Relaxed surfaces of PtTe5 (P2/m)

Miller indices refer to the conventional cell with roughly a = 5.2 Å, b = 4.2 Å, c = 8.3 Å, beta = 90.2°. A slab's termination, or an adsorbate's site, needn't be the most stable one. Unless it was free, the lattice is the bulk crystal's, which may come from another functional.

A (001) slab (4 Pt and 20 Te atoms), relaxed in r2SCAN+rVV10:
24
Lattice="5.1393 0 0 0 8.2304 0 0 0 30.7953" pbc="T T F"
Te 4.966 2.058 7.498
Te 3.928 4.211 8.886
Te 3.928 8.135 8.886
Te 1.599 2.058 10.298
Te 1.527 6.173 10.281
Pt 0.064 0.012 11.259
Pt 0.064 4.103 11.259
Te 3.713 2.058 12.214
Te 3.653 6.173 12.18
Te 1.359 0.051 13.642
Te 1.359 4.064 13.642
Te 0.079 6.173 15.14
Te 4.886 2.058 15.655
Te 3.606 4.166 17.153
Te 3.606 8.179 17.153
Te 1.312 2.058 18.615
Te 1.252 6.173 18.581
Pt 4.9 4.127 19.536
Pt 4.9 8.218 19.536
Te 3.438 2.058 20.514
Te 3.365 6.173 20.498
Te 1.037 0.096 21.91
Te 1.037 4.02 21.91
Te 5.138 6.173 23.298

A (110) slab (10 Pt and 50 Te atoms), relaxed in r2SCAN+rVV10:
60
Lattice="8.2695 0 0 0.2173 13.1659 0 0 0 30.32" pbc="T T F"
Te 4.228 12.065 7.27
Te 5.868 0.847 7.874
Te 5.941 7.178 7.885
Te 7.461 10.65 8.149
Te 7.165 4.264 8.201
Pt 8.331 13.014 8.869
Pt 8.29 6.506 8.965
Te 0.71 2.317 9.357
Te 1.002 8.907 9.385
Te 2.339 5.406 9.462
Te 2.488 12.111 9.547
Te 4.184 7.475 10.12
Te 3.97 1.292 10.43
Te 5.888 3.656 11.022
Te 6.036 10.156 10.968
Te 7.107 0.093 11.504
Te 7.306 6.73 11.499
Pt 8.199 2.543 11.955
Pt 8.375 9.154 11.992
Te 1.039 4.962 12.599
Te 1.117 11.581 12.585
Te 2.34 1.551 12.769
Te 2.46 8.081 12.808
Te 4.319 10.309 13.31
Te 4.309 3.988 13.486
Te 6.033 6.225 14.201
Te 6.079 12.802 14.159
Te 7.274 2.72 14.498
Te 7.378 9.315 14.506
Pt 8.283 5.121 15.152
Pt 8.365 11.752 15.168
Te 0.887 0.987 15.822
Te 1 7.558 15.814
Te 2.345 10.649 16.119
Te 2.299 4.071 16.161
Te 4.069 12.886 16.834
Te 4.059 6.564 17.01
Te 5.918 8.792 17.512
Te 5.821 2.157 17.551
Te 7.261 5.292 17.735
Te 7.339 11.911 17.721
Pt 8.273 7.72 18.328
Pt 8.232 1.164 18.365
Te 1.053 3.614 18.817
Te 1.073 10.144 18.821
Te 2.273 0.051 19.298
Te 2.342 6.718 19.352
Te 4.191 2.415 19.89
Te 4.195 9.399 20.2
Te 5.89 4.763 20.773
Te 7.376 7.966 20.935
Te 6.039 11.467 20.858
Te 7.451 1.39 20.963
Pt 8.358 10.367 21.355
Pt 8.317 3.859 21.452
Te 1.213 12.609 22.119
Te 0.917 6.224 22.171
Te 2.293 2.861 22.446
Te 2.438 9.695 22.436
Te 4.15 4.808 23.05

A (100) slab (3 Pt and 15 Te atoms), relaxed in r2SCAN+rVV10:
18
Lattice="4.1152 0 0 0 8.2695 0 0 0 27.5214" pbc="T T F"
Te 2.058 7.893 7.028
Te 0 2.45 7.211
Te 2.058 4.204 8.488
Pt 0 0.214 8.68
Te 0 6.1 9.923
Te 2.058 1.137 10.167
Te 2.058 7.397 12.216
Te 0 2.456 12.451
Pt 0 0.109 13.761
Te 2.058 4.243 13.761
Te 0 6.031 15.071
Te 2.058 1.09 15.305
Te 2.058 7.35 17.354
Te 0 2.387 17.598
Pt 0 0.003 18.841
Te 2.058 4.283 19.033
Te 0 6.037 20.31
Te 2.058 0.594 20.494

A (011) slab (4 Pt and 20 Te atoms), relaxed in r2SCAN+rVV10:
24
Lattice="5.1393 0 0 -0.1748 9.2352 0 0 0 28.1471" pbc="T T F"
Te 3.378 3.186 7.217
Te 3.696 0.192 7.452
Te 4.657 6.907 8.575
Pt 0.018 1.929 8.725
Te 1.587 3.937 9.379
Te 1.476 0.132 9.943
Te 3.525 1.929 11.01
Te 3.704 7.122 11.148
Te 0.154 4.572 12.14
Pt 5.127 0.033 12.244
Te 1.436 2.13 13.178
Te 1.327 7.451 13.641
Te 3.462 9.186 14.506
Te 3.528 5.272 14.97
Pt 4.977 7.368 15.903
Te 4.811 2.83 16.007
Te 1.26 0.279 16.999
Te 1.439 5.473 17.137
Te 3.488 7.269 18.204
Te 3.377 3.465 18.768
Pt 4.947 5.472 19.422
Te 0.307 0.494 19.572
Te 1.268 7.21 20.695
Te 1.586 4.216 20.931

A (31-1) slab (7 Pt and 35 Te atoms), relaxed in r2SCAN+rVV10:
42
Lattice="9.2369 0 0 -3.6394 12.1448 0 0 0 25.1677" pbc="T T F"
Te 7.126 1.58 7.073
Te 1.667 2.098 7.319
Te 4.19 0.096 8.144
Pt -0.046 0.261 8.095
Te 0.343 4.733 8.097
Te -1.775 10.702 8.563
Te 3.543 5.385 8.721
Te 6.975 3.709 8.778
Te 3.794 10.567 8.774
Pt 2.008 3.348 9.644
Te 1.433 8.213 10.206
Te 5.331 8.671 10.233
Te 4.136 1.856 10.315
Te 0.027 1.709 10.525
Te -0.972 6.795 11.004
Pt 3.546 6.783 11.057
Te 1.871 4.835 11.81
Te 3.387 11.585 11.801
Te -1.896 11.88 11.781
Te 5.623 5.274 11.86
Te 0.882 10.015 12.584
Pt 5.5 10.015 12.584
Te -0.22 2.611 13.307
Te 3.532 3.05 13.358
Te 3.659 8.149 13.387
Te -1.624 8.444 13.367
Pt 1.857 1.102 14.111
Te 6.375 1.09 14.163
Te 5.376 6.176 14.643
Te 1.267 6.028 14.853
Te 5.67 11.358 14.935
Te 0.331 11.817 14.962
Pt 3.395 4.537 15.524
Te 1.86 2.5 16.447
Te 7.665 4.176 16.389
Te -2.03 9.462 16.393
Te 3.538 9.328 16.605
Te 1.213 7.789 17.023
Te 5.06 3.152 17.071
Pt 5.449 7.624 17.072
Te 3.736 5.787 17.849
Te -1.723 6.305 18.094

A (21-1) slab (5 Pt and 25 Te atoms), relaxed in r2SCAN+rVV10:
30
Lattice="9.2369 0 0 3.7641 8.9434 0 0 0 23.7285" pbc="T T F"
Te 7.423 1.672 6.995
Te 1.723 1.936 7.286
Te 3.962 0.233 7.376
Pt 3.81 8.913 7.798
Te 11.217 7.069 7.946
Te 5.788 7.24 8.048
Te 8.905 4.655 9.183
Te 3.442 5.126 9.314
Te 6.599 3.01 9.441
Pt 1.726 3.042 9.839
Te 9.181 1.083 10.398
Te 3.826 1.476 10.463
Te 5.523 7.995 11.361
Te 10.804 7.704 11.535
Pt 3.667 6.031 11.864
Te 8.285 6.031 11.864
Te 5.767 4.359 12.194
Te 1.811 4.067 12.368
Te 8.981 1.642 13.265
Te 3.626 2.036 13.331
Pt 1.843 0.077 13.889
Te 6.208 0.109 14.288
Te 3.892 6.936 14.414
Te 7.665 7.407 14.546
Te 10.783 4.822 15.68
Te 5.353 4.993 15.782
Pt 3.523 3.149 15.931
Te 1.846 1.183 16.442
Te 8.845 2.886 16.352
Te 5.384 1.447 16.734

A (302) slab (7 Pt and 35 Te atoms), relaxed in r2SCAN+rVV10 with the first 20 atoms held:
42
Lattice="4.1152 0 0 0 27.0535 0 0 0 27.9645" pbc="T T F"
Te 2.058 17.926 11.405
Te 0 3.717 11.842
Te 2.058 11.18 11.848
Te 2.058 5.877 12.412
Pt 0 19.404 12.412
Te 2.058 0.574 12.976
Te 0 8.037 12.982
Te 0 13.419 13.412
Te 2.058 20.882 13.418
Pt 0 2.052 13.982
Te 2.058 15.579 13.982
Te 2.058 10.276 14.546
Te 0 17.739 14.552
Te 2.058 3.53 14.989
Te 0 23.121 14.983
Pt 0 11.754 15.553
Te 2.058 25.281 15.553
Te 0 0.388 16.123
Te 2.058 19.978 16.117
Te 2.058 13.232 16.559
Te 0.011 1.08 7.002
Te 2.066 3.074 7.135
Te 2.058 25.756 8.037
Te 0.03 10.911 8.55
Te 2.067 12.899 8.729
Pt 0 26.963 9.364
Te 2.058 8.517 9.532
Te 4.113 20.926 10.201
Te 2.06 1.418 10.278
Te 2.053 23.045 10.784
Pt 0 9.699 10.892
Te 4.111 25.26 11.448
Te 0.056 6.045 16.397
Pt 4.09 21.495 17.057
Te 2.027 8.185 17.204
Te 2.091 2.861 17.763
Te 0.015 10.307 17.813
Te 2.045 22.637 18.374
Pt 0.06 4.456 18.547
Te 0.789 20.452 19.416
Te 2.107 5.663 19.8
Te 3.351 3.499 20.941

A (211) slab (5 Pt and 25 Te atoms), relaxed in r2SCAN+rVV10:
30
Lattice="9.2369 0 0 -3.5696 9.0228 0 0 0 26.0618" pbc="T T F"
Te 7.732 0.895 7.189
Te 5.941 6.552 8.642
Te 4.568 0.318 8.825
Te -0.207 2.693 8.812
Pt 0.174 0.092 9.097
Te 5.21 2.992 9.197
Te 2.322 0.129 10.579
Te 7.365 0.291 10.946
Pt 7.304 3.019 10.886
Te -1.928 5.744 10.912
Te 2.744 3.154 10.986
Te 3.456 5.981 11.328
Te 0.177 3.153 12.624
Te 5.61 3.349 12.967
Te 0.952 6.057 13.031
Pt 5.57 6.057 13.031
Te 5.53 8.765 13.095
Te 1.727 8.961 13.438
Te -1.553 6.133 14.734
Te 7.345 2.8 15.116
Te -0.841 8.96 15.076
Pt 7.405 0.073 15.175
Te 3.831 6.37 15.15
Te 3.151 2.963 15.483
Te 0.263 0.099 16.865
Pt 5.298 2.999 16.965
Te 5.679 0.398 17.25
Te 0.905 2.774 17.237
Te 5.199 5.562 17.42
Te 6.978 2.196 18.873

A (10-1) slab (8 Pt and 40 Te atoms), relaxed in r2SCAN+rVV10:
48
Lattice="8.2304 0 0 0 9.6437 0 0 0 31.8839" pbc="T T F"
Te 6.173 3.736 7.71
Te 2.058 7.359 7.729
Te 6.173 7.599 7.766
Te 0.088 4.482 9.228
Te 4.027 4.482 9.228
Te 4.153 0.177 9.348
Te 8.192 0.177 9.348
Pt 4.122 7.147 9.466
Pt 8.223 7.147 9.466
Te 2.058 7.137 11.211
Te 6.173 7.118 11.221
Te 2.058 0.884 11.259
Te 6.173 0.943 11.507
Te 6.173 4.341 11.923
Te 2.058 4.379 12.01
Te 0.012 1.689 13.644
Te 4.103 1.689 13.644
Pt 4.127 4.382 13.758
Pt 8.219 4.382 13.758
Te 4.136 7.082 13.867
Te 8.21 7.082 13.867
Te 6.173 4.404 15.534
Te 2.058 4.414 15.6
Te 2.058 7.827 15.866
Te 6.173 7.876 16.018
Te 6.173 1.645 16.284
Te 2.058 1.655 16.35
Te 0.02 8.621 18.017
Te 4.095 8.621 18.017
Pt 0.011 1.677 18.126
Pt 4.104 1.677 18.126
Te 4.127 4.37 18.24
Te 8.218 4.37 18.24
Te 6.173 1.68 19.874
Te 2.058 1.718 19.961
Te 2.058 5.116 20.377
Te 6.173 5.175 20.625
Te 2.058 8.585 20.663
Te 6.173 8.565 20.673
Pt 0.007 8.556 22.418
Pt 4.108 8.556 22.418
Te 0.038 5.882 22.536
Te 4.077 5.882 22.536
Te 4.203 1.577 22.656
Te 8.142 1.577 22.656
Te 2.058 8.104 24.118
Te 2.058 2.323 24.174
Te 6.173 8.344 24.155

A (11-2) slab (10 Pt and 50 Te atoms), relaxed in r2SCAN+rVV10 with the first 18 atoms held:
60
Lattice="6.5839 0 0 2.606 20.8074 0 0 0 27.0238" pbc="T T F"
Te 0.426 1.516 11.76
Te 1.729 11.919 11.76
Te 4.097 10.077 12.236
Te 5.4 20.48 12.236
Te 6.464 8.234 12.711
Te 7.767 18.638 12.711
Pt 5.451 5.85 13.512
Te 2.984 7.008 13.458
Pt 6.754 16.254 13.512
Te 4.287 17.412 13.458
Te 1.334 4.692 13.565
Te 2.637 15.095 13.565
Te 4.438 3.465 14.312
Te 5.741 13.869 14.312
Te 0.222 1.623 14.788
Te 1.525 12.027 14.788
Te 3.892 10.184 15.264
Te 5.195 20.588 15.264
Te 4.345 16.324 7.531
Te 6.342 14.43 7.648
Te 4.446 4.495 8.058
Te 1.381 3.051 8.445
Te 6.175 0.909 8.476
Te 2.891 13.294 8.481
Te 7.695 11.1 8.581
Pt 3.808 2.009 8.677
Pt 5.314 12.226 8.669
Te 5.523 20.36 9.013
Te 4.332 9.817 9.112
Te 6.441 8.01 9.353
Te 7.69 18.654 9.514
Te 2.662 5.985 9.827
Te 3.765 16.666 10.195
Te 5.627 5.087 10.892
Te 6.89 15.496 10.874
Pt 1.482 3.874 11.022
Pt 2.779 14.288 11.009
Te 5.247 13.184 11.299
Te 3.948 2.741 11.362
Te 6.954 8.959 15.662
Te 8.261 19.323 15.725
Pt 2.836 7.825 16.002
Pt 4.145 18.219 16.014
Te 5.275 6.612 16.132
Te 6.618 17.011 16.15
Te 3.16 15.841 16.828
Te 1.656 5.714 17.196
Te 5.818 13.853 17.51
Te 4.462 3.69 17.671
Te 6.571 1.882 17.912
Te 7.985 12.147 18.011
Pt 7.094 9.69 18.347
Te 3.207 0.599 18.442
Pt 8.194 20.281 18.355
Te 4.728 10.791 18.548
Te 4.033 19.213 18.543
Te 2.938 8.649 18.579
Te 6.456 7.205 18.966
Te 7.166 18.077 19.376
Te 2.58 16.183 19.492

A (11-1) slab (5 Pt and 25 Te atoms), relaxed in r2SCAN+rVV10:
30
Lattice="6.5839 0 0 -2.7087 8.8308 0 0 0 26.8567" pbc="T T F"
Te 2.28 6.587 7.132
Te 3.682 1.176 7.299
Te -1.038 5.169 7.468
Pt -0.089 7.645 7.62
Te 1.589 3.017 7.675
Te -2.541 8.699 7.7
Te 5.09 4.591 10.171
Te -0.249 7.685 10.322
Pt 0.001 0.005 10.439
Te 1.022 2.505 10.35
Te 2.8 6.349 10.473
Te 4.126 1.18 10.682
Te 6.443 0.022 13.133
Pt 4.012 1.129 13.428
Te 2.657 5.544 13.428
Te 0.292 7.454 13.394
Te 5.022 3.635 13.462
Te 1.58 2.235 13.724
Te 3.897 1.077 16.174
Pt 1.438 2.252 16.417
Te 2.514 4.739 16.383
Te -1.021 3.404 16.534
Te -2.291 8.583 16.507
Te 0.225 6.497 16.686
Te 1.272 2.389 19.157
Pt 5.404 3.443 19.237
Te 3.726 8.071 19.182
Te -0.231 5.919 19.389
Te 4.341 1.081 19.558
Te 3.035 4.502 19.725

A (310) slab (7 Pt and 35 Te atoms), relaxed in r2SCAN+rVV10 with the first 17 atoms held:
42
Lattice="8.2695 0 0 0.1086 13.3722 0 0 0 26.236" pbc="T T F"
Te 0.985 10.072 10.949
Te 2.353 3.281 11.2
Pt 8.27 7.599 11.537
Te 5.917 11.916 11.874
Te 7.285 5.125 12.124
Te 4.135 9.498 12.327
Te 0.876 0.499 12.531
Te 2.353 7.081 12.781
Pt 8.27 11.398 13.118
Te 5.808 2.343 13.455
Te 7.285 8.925 13.705
Te 4.135 13.298 13.909
Te 0.876 4.298 14.112
Te 2.353 10.88 14.362
Pt 8.161 1.825 14.699
Te 5.808 6.142 15.036
Te 7.285 12.724 15.287
Te 5.703 13.248 7.47
Te 0.284 2.5 7.722
Te 6.066 3.894 8.398
Pt 7.969 0.103 8.64
Te 3.964 1.532 9.141
Te 7.123 11.105 9.186
Te 0.647 6.305 9.264
Te 2.159 12.828 9.534
Te 6.438 7.596 9.583
Pt 8.218 3.815 10.056
Te 4.113 5.406 10.349
Te 7.058 1.503 10.813
Te 1.1 7.923 15.388
Te 3.761 3.762 15.929
Pt 8.212 5.621 16.205
Te 1.866 1.676 16.475
Te 5.997 9.821 16.717
Te 7.617 3.117 17.037
Te 4.204 7.452 17.04
Te 1.018 11.744 17.034
Pt 0.162 9.363 17.676
Te 2.086 5.415 17.827
Te 7.804 6.944 18.563
Te 4.244 11.06 18.587
Te 2.406 9.017 19.037

A (310) slab (11 Pt and 55 Te atoms), relaxed in r2SCAN+rVV10 with the first 17 atoms held:
66
Lattice="8.2695 0 0 0.1086 13.3722 0 0 0 32.5609" pbc="T T F"
Te 0.876 4.298 14.112
Te 2.353 10.88 14.362
Pt 8.161 1.825 14.699
Te 5.808 6.142 15.036
Te 7.285 12.724 15.287
Te 4.026 3.725 15.49
Te 0.876 8.097 15.693
Te 2.244 1.307 15.944
Pt 8.161 5.624 16.28
Te 5.808 9.942 16.617
Te 7.176 3.151 16.868
Te 4.026 7.524 17.071
Te 0.876 11.897 17.274
Te 2.244 5.106 17.525
Pt 8.161 9.424 17.862
Te 5.699 0.369 18.199
Te 7.176 6.95 18.449
Te 5.664 0.037 7.404
Te 0.362 2.61 7.709
Te 6.075 3.999 8.445
Pt 8.056 0.176 8.565
Te 7.204 11.141 8.949
Te 3.999 1.59 9.165
Te 0.593 6.393 9.288
Te 2.249 12.825 9.417
Te 6.409 7.715 9.671
Pt 8.224 3.904 10.068
Te 4.283 5.563 10.354
Te 7.218 1.505 10.703
Te 0.878 10.104 10.893
Te 2.364 3.459 11.184
Pt 8.257 7.649 11.631
Te 5.934 11.876 11.804
Te 7.21 5.178 12.199
Te 0.933 0.502 12.526
Te 3.868 9.334 12.555
Te 2.236 7.048 12.906
Pt 8.29 11.422 13.102
Te 5.87 2.32 13.387
Te 7.232 8.993 13.699
Te 4.302 13.299 13.771
Te 3.991 11.455 18.74
Te 0.781 2.294 18.843
Te 2.214 8.927 19.149
Pt 8.163 13.21 19.454
Te 5.739 4.171 19.844
Te 7.187 10.744 20.07
Te 3.889 1.858 20.315
Te 0.801 6.083 20.402
Te 2.258 12.748 20.725
Pt 8.118 3.622 21.015
Te 5.746 7.905 21.436
Te 7.128 1.164 21.662
Te 3.896 5.502 21.937
Te 0.875 9.805 21.892
Te 2.139 3.147 22.334
Pt 8.162 7.405 22.55
Te 5.726 11.644 23.069
Te 7.547 4.885 23.339
Te 3.953 9.076 23.441
Te 0.588 0.242 23.645
Te 2.125 6.842 23.935
Pt 8.169 11.156 24.023
Te 7.586 8.7 24.864
Te 4.011 12.696 25.038
Te 2.105 10.641 25.412
